Relaxed structures: amorphous Al56Sc28Hf16 oxide

A learned potential made each cell by melting and quenching, and DFT then relaxed it at 0 K.

A cell of the glass, with its volume free (Al21Hf6O60Sc11), relaxed in r2SCAN+rVV10:
98
Lattice="10.4711 0 0 0 10.4711 0 0 0 10.4711" pbc="T T T"
Hf 2.182 9.802 0.034
Hf 10.108 1.407 0.324
Al 2.588 4.703 0.342
O 4.302 5.447 0.418
O 5.143 8.36 0.372
O 5.837 3.012 0.597
Al 7.463 10.379 0.851
O 3.283 3.127 1.011
Sc 7.77 3.311 1.082
O 0.47 10.087 1.089
Sc 8.347 6.393 1.188
O 3.5 0.484 1.252
O 8.197 8.657 1.342
Al 5.164 4.378 1.546
Al 1.696 6.973 1.478
O 2.658 8.434 1.499
O 8.434 1.294 1.632
O -0.001 7.311 1.692
O 6.761 5.139 1.78
Al 9.885 8.93 1.841
O 0.434 2.4 1.946
O 9.126 4.656 1.922
O 1.995 5.294 2.077
Sc 4.601 9.29 2.068
O 6.455 10.104 2.373
Sc 2.355 1.957 2.57
Sc 0.302 4.263 2.919
O 7.183 2.974 3.1
O 4.656 4.166 3.227
O 5.594 7.663 3.169
O 8.202 6.804 3.335
Hf 7.375 8.597 3.421
O 9.431 9.611 3.439
O 1.694 0.308 3.743
Sc 8.667 1.733 3.732
Sc 7.791 4.865 3.735
O 4.012 1.605 3.825
O 1.811 3.315 4.028
Sc 2.98 4.956 4.011
O 2.9 7.024 4.226
O 4.152 9.46 4.17
Hf 5.611 2.685 4.439
O 9.432 3.593 4.409
Al 4.433 7.797 4.461
Al 0.294 10.074 4.511
Al 3.185 0.303 4.672
O 0.807 5.581 4.692
O 7.032 1.22 4.896
O 9.995 1.023 5.256
O 6.528 4.354 5.304
Al 1.511 7.041 5.336
O 0.854 8.683 5.453
O 7.178 8.946 5.462
Sc 0.59 3.874 5.878
O 3.389 5.021 5.983
O 5.036 7.324 6.026
Al 6.912 0.109 6.223
O 4.791 2.32 6.302
O 2.85 0.207 6.401
Al 6.595 7.819 6.714
O 2.149 2.977 6.9
Al 9.736 1.14 6.978
Al 6.666 4.683 7.043
Al 3.826 3.617 7.07
O 7.399 6.323 7.13
O 2.155 7.053 7.062
Al 4.007 6.339 7.156
O 5.479 10.331 7.181
O 8.194 0.416 7.336
Sc 1.701 9.249 7.326
Al 4.111 0.958 7.417
O 0.008 5.098 7.402
O 5.007 4.843 7.742
O 0.051 10.242 7.728
O 10.325 2.584 7.757
O 7.81 3.765 7.879
O 7.236 8.589 8.235
O 9.584 7.867 8.448
Al 8.91 9.564 8.427
Al 1.606 2.617 8.542
O 4.636 7.342 8.538
O 3.807 2.385 8.591
Al 9.365 4.018 8.577
Al 8.127 6.821 8.708
Hf 0.682 6.496 8.753
O 3.647 10.391 9.024
Sc 5.412 9.323 9.072
O 1.539 8.516 9.165
O 1.636 4.109 9.434
O 9.344 5.673 9.569
O 1.409 1.271 9.736
O 6.989 6.534 10.031
O 8.771 10.423 9.979
O 9.185 3.019 10.097
Al 5.225 6.743 10.118
O 6.056 0.404 10.281
O 1.88 6.33 10.327
Hf 4.458 1.732 10.412

A cell of the glass, with its volume free (Al22Hf6O60Sc10), relaxed in r2SCAN+rVV10:
98
Lattice="10.3187 0 0 0 10.3187 0 0 0 10.3187" pbc="T T T"
O 1.087 8.818 0.003
Al 10.141 1.561 0.15
O 3.932 9.915 0.134
Al 6.564 8.46 0.425
Al 4.485 3.537 0.484
O 0.587 5.573 0.791
O 8.672 2.328 0.856
O 5.802 2.462 1.008
O 7.855 7.51 1.033
O 6.395 10.117 1.016
Al 9.526 6.718 1.248
O 3.241 4.422 1.27
O 7.816 4.996 1.322
O 5.332 7.519 1.315
O 0.683 0.664 1.436
Al 3.956 6.164 1.531
Al 0.94 9.222 1.802
Al 1.649 4.854 2.031
Al 6.806 6.405 1.988
O 2.707 8.685 1.972
Sc 4.541 9.566 2.008
O 10.048 8.085 2.314
Sc 7.105 1.351 2.413
O 5.397 5.368 2.431
O 0.746 3.396 2.526
O 2.589 6.244 2.796
Sc 9.044 3.895 2.85
O 9.544 5.819 2.949
O 4.199 0.796 3.213
O 8.961 1.503 3.165
Hf 0.627 1.451 3.344
O 7.1 3.2 3.325
O 7.274 7.077 3.593
O 4.949 8.591 3.704
O 1.298 9.745 3.712
Al 5.875 4.315 3.787
Al 9.075 7.174 4.029
Hf 2.713 7.958 4.021
O 6.666 0.475 4.214
Al 3.691 2.053 4.318
O 4.314 3.663 4.271
O 2.02 2.217 4.6
Al 5.813 7.192 4.659
Al 5.035 10.132 4.711
O 9.386 3.543 4.866
O 9.037 8.804 4.916
O 4.027 6.797 5.036
Sc 8.275 1.681 5.136
O 6.032 5.422 5.155
O 1.094 7.598 5.155
O 10.248 0.931 5.25
Al 0.365 9.438 5.274
O 9.222 6.18 5.628
O 4.45 1.284 5.699
O 1.964 4.961 5.669
O 3.6 9.286 5.665
Hf 3.9 4.982 5.807
O 6.267 8.35 5.989
Sc 0.723 2.828 6.146
O 7.011 3.049 6.069
Al 0.662 6.122 6.194
Al 7.878 9.045 6.215
Hf 8.427 4.429 6.571
O 7.63 0.378 6.764
O 0.975 9.611 6.959
Sc 2.835 0.121 7.115
Sc 5.707 2.009 7.059
O 9.236 2.416 7.1
O 0.082 4.608 7.145
O 4.781 3.819 7.298
O 2.125 2.031 7.445
O 4.3 6.326 7.645
O 8.696 8.322 7.592
Sc 4.923 8.461 7.582
O 7.092 5.78 7.728
O 1.088 6.774 7.926
O 4.862 0.178 7.975
Al 8.44 1.233 8.098
Al 5.51 5.155 8.196
O 3.05 8.483 8.416
Sc 0.166 8.697 8.536
Al 2.766 6.504 8.595
Al 7.887 7.125 8.574
O 2.314 4.73 8.777
O 6.919 1.93 8.854
Al 2.326 2.965 8.909
O 8.648 4.198 8.9
O 6.427 8.105 9.036
O 9.527 0.435 9.221
Hf 0.214 5.01 9.166
O 9.34 6.751 9.553
O 3.773 2.374 9.699
O 0.756 2.915 9.759
Sc 5.253 0.913 9.851
O 5.56 4.635 9.863
Hf 7.412 3.573 10.289
O 3.215 6.826 10.309
Al 2.829 8.573 10.255

A cell of the glass, with its volume free (Al21Hf6O60Sc11), relaxed in r2SCAN+rVV10:
98
Lattice="10.4766 0 0 0 10.4766 0 0 0 10.4766" pbc="T T T"
O 4.411 8.092 0.091
O 1.217 8.407 0.074
O 5.941 10.451 0.394
Al 2.872 8.864 0.578
O 8.559 4.603 0.764
Al 4.654 3.319 0.88
O 7.844 1.573 0.954
Al 10.092 8.384 1.062
O 0.074 2.882 1.17
O 2.431 1.17 1.363
O 3.16 3.818 1.578
O 0.873 5.702 1.629
Al 9.497 5.818 1.669
Hf 0.452 1.006 1.849
Al 6.387 0.986 1.814
O 5.026 6.099 1.79
O 5.115 2.126 2.032
Sc 8.66 3.132 2.118
O 9.172 7.447 2.309
O 2.943 8.416 2.284
O 0.146 9.522 2.348
Al 2.068 4.783 2.527
Al 4.087 7.124 2.84
Sc 3.351 2.029 3.124
O 9.211 4.851 3.174
O 6.803 0.101 3.278
O 9.513 1.524 3.335
O 7.307 2.689 3.537
O 2.978 5.927 3.568
O 1.499 1.021 3.701
O 3.972 0.228 3.753
O 1.783 3.599 3.847
O 5.215 8.05 3.846
Sc 2.125 9.521 3.882
Sc 9.383 8.572 4.004
Al 5.421 9.806 4.054
O 4.557 3.36 4.45
Al 7.927 1.153 4.49
Hf 0.339 2.38 4.845
Al 6.285 3.317 4.801
Al 8.966 5.284 4.827
O 0.547 8.739 5.014
Sc 3.206 4.578 5.127
O 8.346 9.896 5.225
O 7.259 4.781 5.394
O 9.336 6.937 5.36
O 3.082 8.727 5.433
O 10.228 4.28 5.583
O 6.484 1.774 5.717
O 8.993 1.976 5.793
O 5.665 9.795 5.839
Sc 4.857 7.78 5.859
O 4.223 5.944 6.129
O 1.388 1.903 6.352
Al 0.075 7.889 6.584
Al 5.186 1.015 6.706
O 6.738 7.416 6.667
Al 7.067 5.697 6.937
O 2.274 4.25 7.043
Hf 7.452 9.331 6.978
Al 2.801 9.403 7.02
O 3.496 0.521 7.172
O 4.516 2.679 7.291
Al 2.714 2.322 7.42
Al 8.546 2.032 7.483
Hf 0.156 4.653 7.519
O 0.987 6.552 7.485
O 1.151 9.189 7.493
O 8.658 5.347 7.748
Sc 3.029 6.148 7.695
O 3.937 8.202 7.788
O 9.225 8.258 7.846
O 8.763 0.34 8.03
O 6.139 0.318 8.06
O 5.998 4.875 8.063
O 9.777 2.907 8.388
O 7.224 2.536 8.682
Al 5.485 3.235 8.686
Sc 0.012 9.835 8.94
O 7.018 8.876 9.012
O 1.981 2.215 9.057
Sc 4.974 9.461 9.223
O 0.706 4.518 9.487
Sc 7.778 4.573 9.487
Al 8.372 7.74 9.462
O 3.268 5.888 9.621
Hf 7.568 0.404 9.783
Al 0.405 2.719 9.841
O 3.143 10.134 9.84
O 4.448 2.29 9.898
O 7.135 6.523 9.854
O 0.127 0.871 10.22
Al 2.996 1.345 10.184
Sc 1.238 6.225 10.22
O 5.811 4.214 10.402
Hf 5.202 6.252 10.377
O 9.715 6.867 10.415
O 8.987 9.289 10.401

A cell of the glass, with its volume free (Al21Hf6O60Sc11), relaxed in r2SCAN+rVV10:
98
Lattice="10.2568 0 0 0 10.2568 0 0 0 10.2568" pbc="T T T"
Al 10.202 5.42 0.077
O 6.736 9.824 0.125
O 6.191 2.42 0.193
O 9.633 9.362 0.204
O 8.703 1.744 0.332
O 6.533 7.299 0.296
O 4.134 9.897 0.339
O 9.05 6.781 0.424
O 3.277 2.323 0.559
Al 4.729 3.206 0.572
Al 1.554 2.655 0.735
O 3.787 7.14 0.786
O 1.145 0.789 0.982
O 0.968 4.336 1.012
O 1.356 7.392 1.115
Al 7.525 2.685 1.305
Hf 5.385 8.631 1.346
Al 9.647 0.583 1.461
O 7.493 4.442 1.467
Al 4.511 5.704 1.585
Sc 2.953 0.406 1.91
Hf 9.798 7.684 2.13
O 4.762 4.019 2.19
Al 2.555 7.543 2.449
O 3.62 8.901 2.647
O 1.993 2.828 2.655
O 9.741 5.69 2.719
O 5.553 6.646 2.729
O 9.144 9.557 2.709
O 4.401 1.41 2.844
O 7.205 1.838 2.796
O 9.817 1.841 2.821
O 3.064 5.86 2.928
Sc 1.215 4.831 2.973
Al 3.695 2.962 3.059
O 6.323 9.179 3.246
Sc 7.842 5.251 3.258
O 8.151 7.359 3.587
O 1.104 7.697 3.606
O 1.883 0.516 3.797
Sc 5.866 0.882 3.984
Al 8.497 1.887 4.023
Al 0.952 2.038 4.025
Al 6.21 7.532 4.218
Al 8.192 9.124 4.225
O 8.269 3.589 4.531
O 3.689 3.589 4.64
O 0.776 3.831 4.607
Hf 4.309 5.553 4.755
O 6.483 5.587 4.849
O 7.757 0.477 5.031
Al 2.766 0.211 5.268
O 4.703 7.513 5.253
Al 0.847 8.097 5.321
O 9.824 1.761 5.353
O 4.53 0.315 5.495
O 6.049 2.446 5.527
O 9.597 9.051 5.527
O 7.124 8.306 5.61
Al 9.695 3.636 5.719
O 2.71 6.052 5.841
O 2.209 8.972 5.939
O 2.305 1.74 6.052
Sc 4.192 2.532 6.351
Hf 6.893 4.055 6.367
O 8.716 5.018 6.418
Al 9.186 0.409 6.507
O 4.885 4.635 6.539
O 0.397 6.802 6.464
Sc 8.604 7.012 6.464
Sc 6.103 9.776 6.702
Sc 3.508 7.808 6.94
O 0.452 3.56 7.235
Hf 1.631 5.291 7.34
O 8.201 2.437 7.627
O 0.225 0.711 7.68
Al 1.693 2.104 7.74
O 7.931 9.902 7.833
O 3.035 3.638 7.86
O 4.853 8.906 7.934
O 5.413 1.138 8.051
O 6.356 4.528 8.34
Al 4.511 4.824 8.335
O 3.412 6.253 8.322
O 7.906 7.007 8.256
O 2.718 0.833 8.485
Al 9.563 2.989 8.659
O 2.193 8.507 8.798
Al 4.205 0.056 8.886
Sc 7.138 1.254 9.086
O 1.128 5.967 9.159
Sc 1.092 10.078 9.255
O 0.856 2.491 9.359
O 9.042 4.445 9.456
Hf 7.999 8.477 9.611
Sc 7.309 5.49 9.819
Al 2.433 7.096 9.794
O 4.667 4.841 10.166

A cell of the glass, with its volume free (Al22Hf7O62Sc10), relaxed in r2SCAN+rVV10:
101
Lattice="10.5803 0 0 0 10.5803 0 0 0 10.5803" pbc="T T T"
Sc 8.53 8.642 0.015
O 2.197 9.763 0.079
O 0.211 1.613 0.183
O 4.13 7.678 0.284
O 0.508 4.413 0.626
Al 6.502 0.76 0.817
O 10.113 9.779 0.85
O 6.488 6.023 0.979
O 5.201 10.14 1.029
Al 4.763 6.297 1.251
O 0.294 7.179 1.347
O 5.804 2.253 1.427
O 4.108 4.668 1.45
O 8.888 2.783 1.479
Hf 2.22 3.945 1.599
Sc 3.3 10.051 1.757
O 7.784 0.249 1.897
Sc 9.775 1.06 2.039
O 8.031 8.123 1.975
O 8.97 5.344 2.126
Al 7.644 6.434 2.235
O 1.37 0.292 2.387
Hf 0.486 8.836 2.487
O 1.915 5.654 2.693
Al 0.054 5.904 2.672
O 2.453 8.485 2.683
Al 8.931 3.734 3
O 4.525 6.916 2.973
Al 7.819 9.488 3.024
O 1.765 2.821 3.227
O 4.044 0.804 3.336
Sc 5.668 2.322 3.474
Al 2.822 6.953 3.464
O 9.475 9.815 3.612
O 9.687 2.104 3.837
O 6.976 6.256 3.837
O 10.371 4.552 3.854
O 0.009 7.294 3.859
O 7.48 3.496 4.017
Hf 2.246 1.007 4.135
O 6.643 8.963 4.182
Al 5.661 7.437 4.272
O 6.726 1.003 4.539
Al 0.36 3.125 4.663
O 1.307 9.944 4.741
O 4.976 3.496 4.96
O 2.296 7.035 5.193
O 4.427 8.702 5.206
Al 10.231 9.869 5.214
Sc 6.549 4.774 5.335
Al 0.507 7.04 5.537
Sc 8.149 2.014 5.622
O 1.411 2.081 5.687
O 5.382 6.41 5.705
Hf 5.803 10.191 5.681
O 9.59 0.568 6.173
O 9.846 3.287 6.228
Al 3.284 7.969 6.303
O 10.297 8.471 6.295
O 4.194 0.718 6.364
O 0.304 5.834 6.698
O 6.892 3.213 6.823
Sc 4.777 2.72 6.879
O 6.362 8.823 7.098
O 6.966 0.662 7.189
Al 5.843 7.161 7.224
O 2.423 9.096 7.34
Hf 0.242 1.601 7.429
Al 10.245 4.491 7.471
O 7.079 6.061 7.689
O 4.071 7.091 7.75
Al 3.321 0.005 7.78
O 3.412 4.049 7.782
Al 10.314 8.94 7.999
O 2.349 1.411 8.158
Al 7.138 9.856 8.412
Al 7.14 2.11 8.52
O 9.05 2.09 8.497
O 0.748 3.394 8.47
Al 3.7 5.565 8.638
O 8.743 9.215 8.604
O 0.382 10.498 8.555
O 5.304 2.347 8.774
Al 2.438 3.007 8.844
O 9.402 4.889 8.971
O 4.272 9.73 8.958
O 0.562 7.962 9.163
Sc 2.592 8.153 9.34
O 5.175 5.275 9.546
O 2.288 6.073 9.532
Hf 7.336 5.565 9.571
O 7.09 0.628 9.74
O 6.66 8.548 9.717
O 7.382 3.54 9.857
Sc 0.205 6.229 10.121
Hf 9.593 3.166 10.201
O 8.766 6.78 10.296
Al 5.121 9.004 10.281
Al 0.689 10.572 10.3
O 2.998 2.998 10.488
Sc 5.104 3.428 10.512

A cell of the glass, with its volume free (Al21Hf6O60Sc11), relaxed in r2SCAN+rVV10:
98
Lattice="10.2595 0 0 0 10.2595 0 0 0 10.2595" pbc="T T T"
O 2.885 4 0.065
O 5.784 4.906 0.07
Hf 2.689 8.303 0.316
O 9.125 9.11 0.271
Sc 9.339 2.49 0.406
Al 3.216 2.387 0.808
Al 10.119 7.724 0.77
O 6.489 7.117 0.96
O 6.894 0.159 1.091
Al 1.235 4.08 1.051
Sc 7.689 5.515 1.103
O 1.489 2.323 1.339
Sc 3.967 5.362 1.28
O 7.584 3.117 1.398
Sc 5.945 1.79 1.745
Al 8.484 10.011 1.666
O 9.488 6.464 1.814
O 1.153 8.448 1.808
O 3.809 7.605 1.933
Sc 5.883 8.779 1.921
O 4.568 0.208 2.124
O 9.378 1.215 2.101
O 4.185 3.024 2.145
O 10.003 3.782 2.268
O 2.017 5.138 2.251
Al 0.711 1.81 2.943
O 7.941 8.889 2.864
O 7.414 4.995 3.125
O 1.667 0.348 3.161
O 4.514 5.557 3.276
Al 3.417 0.316 3.388
Hf 0.249 5.696 3.366
Hf 8.327 3.066 3.491
O 6.631 1.928 3.642
Al 1.331 8.855 3.571
Al 3.906 7.378 3.714
Al 6.149 5.936 3.833
O 5.735 7.681 3.818
Sc 3.331 3.973 3.929
O 1.831 2.73 4.039
O 1.492 7.097 4.146
O 3.133 8.979 4.105
Al 8.528 8.364 4.412
O 8.948 6.679 4.544
O 9.805 1.831 4.551
O 10.08 9.264 4.562
O 9.837 4.401 4.742
O 4.1 1 4.82
Al 5.538 1.976 5.046
O 4.788 3.569 5.294
O 7.675 3.549 5.418
O 2.135 4.892 5.368
Al 8.394 5.248 5.525
O 3.879 6.979 5.476
Al 10.07 0.42 5.626
O 6.505 5.743 5.589
O 7.411 8.692 5.715
Hf 1.023 3.217 5.898
Al 2.149 6.701 5.859
Sc 5.689 7.585 6.204
Sc 3.277 9.86 6.209
O 6.434 1.285 6.336
O 1.296 0.969 6.438
O 1.837 8.424 6.476
Al 5.443 4.595 6.563
Al 7.048 9.997 6.813
O 8.826 0.443 6.88
O 5.176 9.329 7.045
Sc 7.931 2.481 7.104
O 9.787 3.313 7.246
O 8.847 5.643 7.175
O 1.508 6.248 7.515
O 3.651 0.92 7.646
O 2.126 3.179 7.706
O 6.207 3.565 7.7
O 4.531 5.628 7.667
O 6.724 7.341 7.996
O 9.535 8.367 8.045
Al 1.077 7.959 8.074
Al 8.406 7.007 8.177
Hf 1.792 1.237 8.512
Sc 2.76 4.999 8.457
Al 9.361 4.536 8.57
O 7.158 10.209 8.614
Al 8.976 9.943 8.828
O 1.911 9.378 8.876
Hf 5.031 0.305 8.959
O 8.116 3.278 9.16
O 10.055 1.069 9.269
Al 6.348 3.495 9.433
Sc 5.457 6.862 9.424
O 8.641 5.975 9.591
O 1.034 7.273 9.825
O 0.232 4.075 9.875
O 3.463 6.508 9.904
O 4.67 8.844 9.922
O 5.458 2.083 9.955
O 3.157 0.988 10.052
